Relaxed structures from a DFT study of these cases:
- the reaction C6H13S* → C6H13* + S* at a full inhibitor layer of hexanethiol (bound by HexSH → C6H13S* + ½ H2; 5.7 per nm²) on bare Ru(0001)
- the reaction C6H13S* → C6H12 + SH* at a full inhibitor layer of hexanethiol (bound by HexSH → C6H13S* + ½ H2; 5.7 per nm²) on bare Ru(0001)

They can include metastable forms and reference structures, such as a clean host or a free molecule. Learned potentials proposed many of the starting structures, and made any amorphous part.

A slab (C48H105Ru100S9), relaxed in r2SCAN+rVV10 with the first 50 atoms held:
262
Lattice="13.485 0 0 -6.7425 11.6784 0 0 0 32.5" pbc="T T F"
Ru 0 1.557 6
Ru 2.697 1.557 6
Ru 5.394 1.557 6
Ru 8.091 1.557 6
Ru 10.788 1.557 6
Ru -1.349 3.893 6
Ru 1.348 3.893 6
Ru 4.045 3.893 6
Ru 6.742 3.893 6
Ru 9.439 3.893 6
Ru -2.697 6.229 6
Ru 0 6.229 6
Ru 2.697 6.229 6
Ru 5.394 6.229 6
Ru 8.091 6.229 6
Ru -4.046 8.564 6
Ru -1.349 8.564 6
Ru 1.348 8.564 6
Ru 4.045 8.564 6
Ru 6.742 8.564 6
Ru -5.394 10.9 6
Ru -2.697 10.9 6
Ru 0 10.9 6
Ru 2.697 10.9 6
Ru 5.394 10.9 6
Ru 1.348 0.779 8.126
Ru 4.045 0.779 8.126
Ru 6.742 0.779 8.126
Ru 9.439 0.779 8.126
Ru 12.136 0.779 8.126
Ru 0 3.114 8.126
Ru 2.697 3.114 8.126
Ru 5.394 3.114 8.126
Ru 8.091 3.114 8.126
Ru 10.788 3.114 8.126
Ru -1.349 5.45 8.126
Ru 1.348 5.45 8.126
Ru 4.045 5.45 8.126
Ru 6.742 5.45 8.126
Ru 9.439 5.45 8.126
Ru -2.697 7.786 8.126
Ru 0 7.786 8.126
Ru 2.697 7.786 8.126
Ru 5.394 7.786 8.126
Ru 8.091 7.786 8.126
Ru -4.046 10.121 8.126
Ru -1.349 10.121 8.126
Ru 1.348 10.121 8.126
Ru 4.045 10.121 8.126
Ru 6.742 10.121 8.126
Ru 0.01 1.55 10.241
Ru 2.69 1.555 10.241
Ru 8.09 1.559 10.231
Ru 1.356 3.878 10.246
Ru 4.043 3.892 10.239
Ru 9.431 3.909 10.248
Ru -2.723 6.236 10.246
Ru -0.007 6.23 10.232
Ru 5.392 6.236 10.235
Ru -1.347 8.562 10.243
Ru 1.348 8.559 10.232
Ru 4.034 8.563 10.238
Ru 6.735 8.566 10.247
Ru -5.391 10.905 10.239
Ru -2.696 10.898 10.247
Ru 2.695 10.907 10.237
Ru 5.398 10.893 10.248
Ru 5.398 1.558 10.256
Ru 10.788 1.563 10.256
Ru -1.366 3.893 10.263
Ru 6.748 3.896 10.262
Ru 2.701 6.231 10.259
Ru 8.123 6.213 10.283
Ru -4.043 8.565 10.255
Ru 0.01 10.904 10.252
Ru 9.466 0.74 12.301
Ru 1.352 0.798 12.32
Ru 4.093 0.759 12.292
Ru 6.749 0.798 12.327
Ru 12.118 0.816 12.305
Ru 0.004 3.118 12.312
Ru 2.711 3.1 12.324
Ru 5.412 3.117 12.322
Ru 8.083 3.097 12.309
Ru 10.796 3.107 12.324
Ru -1.314 5.427 12.299
Ru 1.349 5.439 12.295
Ru 4.042 5.435 12.305
Ru 6.714 5.461 12.316
Ru -2.684 7.78 12.308
Ru 0.004 7.792 12.297
Ru 2.729 7.77 12.323
Ru 5.406 7.768 12.292
Ru 8.057 7.795 12.312
Ru -4.043 10.118 12.319
Ru -1.378 10.119 12.312
Ru 1.356 10.099 12.303
Ru 4.045 10.12 12.305
Ru 6.75 10.128 12.305
Ru 9.464 5.489 12.614
S 1.282 8.588 14.042
S 5.409 0.026 14.099
S 3.938 3.976 14.1
S -0.062 4.602 14.077
S 6.671 7.069 14.118
S -5.42 10.921 14.061
S 4.074 11.641 14.082
S 9.207 3.754 14.16
S -2.898 6.785 14.355
H 7.223 4.262 15.392
H 4.771 7.847 15.395
H -3.363 8.894 15.407
H -5.573 11.003 15.432
H 8.923 0.276 15.509
H -0.47 2.02 15.54
H 2.278 4.957 15.49
H 8.698 7.851 15.492
C 5.841 7.82 15.613
C -3.704 7.878 15.626
H 6.207 8.852 15.639
H -0.372 9.103 15.638
C 10 0.342 15.689
H 3.652 0.463 15.67
C 4.732 0.635 15.709
H 4.914 1.712 15.685
H -1.76 4.124 15.679
C 8.275 4.274 15.688
C 3.342 4.772 15.665
H 3.85 5.737 15.72
C 0.71 8.989 15.745
C -0.668 4.143 15.755
H 10.251 1.388 15.88
H 8.574 5.309 15.862
H 1.004 2.825 16.017
H 1.138 9.966 15.978
C -0.079 2.814 16.188
H -0.377 4.959 16.424
H 0.611 7.002 16.563
H 3.417 10.082 16.613
H 8.213 2.376 16.694
H 6.469 0.052 16.829
H 3.143 2.935 16.761
H 5.789 6.028 16.798
H 2.155 7.807 16.818
C 1.07 7.968 16.804
C 3.715 11.117 16.817
C 8.551 3.399 16.892
C 3.592 3.926 16.893
C 6.163 7.055 16.879
H -1.592 10.571 16.891
H 4.811 11.117 16.866
C -1.364 11.643 16.905
H 4.671 3.762 17.013
H 7.249 6.971 16.996
C -3.266 7.408 17.002
H -2.169 7.38 17.04
H 9.633 3.346 17.07
H -3.588 6.369 17.153
H -0.054 0.38 17.564
C -0.358 2.512 17.655
H 12.045 2.431 17.823
H 1.4 1.299 17.883
H 6.782 3.972 17.987
H 1.951 4.736 18.026
H 4.481 7.792 18.012
C 0.331 1.24 18.128
C 7.868 3.939 18.145
C 3.031 4.581 18.149
C 5.573 7.723 18.116
H 8.608 8.369 18.082
H -0.491 8.627 18.132
H -3.378 9.277 18.083
H 2.038 11.617 18.076
C 3.135 11.597 18.144
C 4.911 0.571 18.223
C -3.787 8.26 18.156
C 0.595 8.473 18.165
H 5.932 8.759 18.175
H 3.813 0.567 18.26
H 10.18 0.961 18.304
H 5.21 1.626 18.264
H -0.016 3.354 18.273
H 8.177 4.98 18.303
H 3.467 5.583 18.262
H 1.027 9.468 18.336
H 0.444 6.606 19.239
H 3.193 9.741 19.249
H 7.823 2.099 19.271
H 2.85 2.772 19.306
H 5.575 5.949 19.34
C 0.937 7.581 19.349
C 8.176 3.132 19.399
C 3.294 3.77 19.41
C 5.92 6.99 19.405
H 2.015 7.375 19.359
H -1.62 10.474 19.423
H 4.646 10.708 19.393
C 3.551 10.773 19.354
C -1.287 11.52 19.444
H -0.19 11.483 19.389
H 9.264 3.064 19.528
H 4.375 3.606 19.513
H 7.013 6.935 19.506
C -3.426 7.65 19.505
H 7.14 10.504 19.533
C 0.174 0.982 19.62
H 9.638 6.636 19.561
H -2.337 7.521 19.561
H -4.839 11.37 19.802
H 12.593 0.963 19.877
C -5.904 11.361 20.051
H 0.605 1.823 20.177
H 6.47 3.775 20.537
H 4.239 7.687 20.543
H 1.685 4.586 20.576
C 5.331 7.643 20.646
H -0.543 8.446 20.644
H 1.934 11.413 20.615
H 10.105 0.734 20.727
C 7.559 3.727 20.658
C 2.767 4.435 20.673
C 0.53 8.226 20.67
C -3.901 8.452 20.708
H 8.495 8.569 20.657
H 5.665 8.685 20.698
H -3.487 9.465 20.656
C 3.03 11.37 20.656
C 5.038 0.482 20.761
H 3.945 0.558 20.795
H 5.408 1.514 20.787
H 7.891 4.767 20.763
H 3.202 5.438 20.754
H 1.027 9.199 20.752
H -5.994 11.185 21.125
H 7.576 1.908 21.84
H 2.612 2.647 21.891
C 7.904 2.948 21.919
C 3.067 3.64 21.935
H 5.362 5.88 21.911
H 0.337 6.419 21.857
C 5.699 6.92 21.934
C 0.851 7.383 21.895
H 3.137 9.568 21.863
C 3.472 10.608 21.897
H 1.923 7.178 21.962
C -3.513 7.804 22.031
H -1.62 10.388 22.009
H 4.562 10.599 21.98
H -0.116 11.302 21.966
C -1.205 11.399 21.981
H 8.983 2.938 22.089
H 4.145 3.498 22.06
H 9.548 6.799 22.112
H 6.783 6.91 22.078
H -2.428 7.708 22.117
H 7.43 3.381 22.803
H 2.691 4.143 22.828
H 5.251 7.398 22.807
H 0.551 7.888 22.815
H 3.071 11.059 22.807
H 5.26 0.223 22.91
H -3.865 8.385 22.886
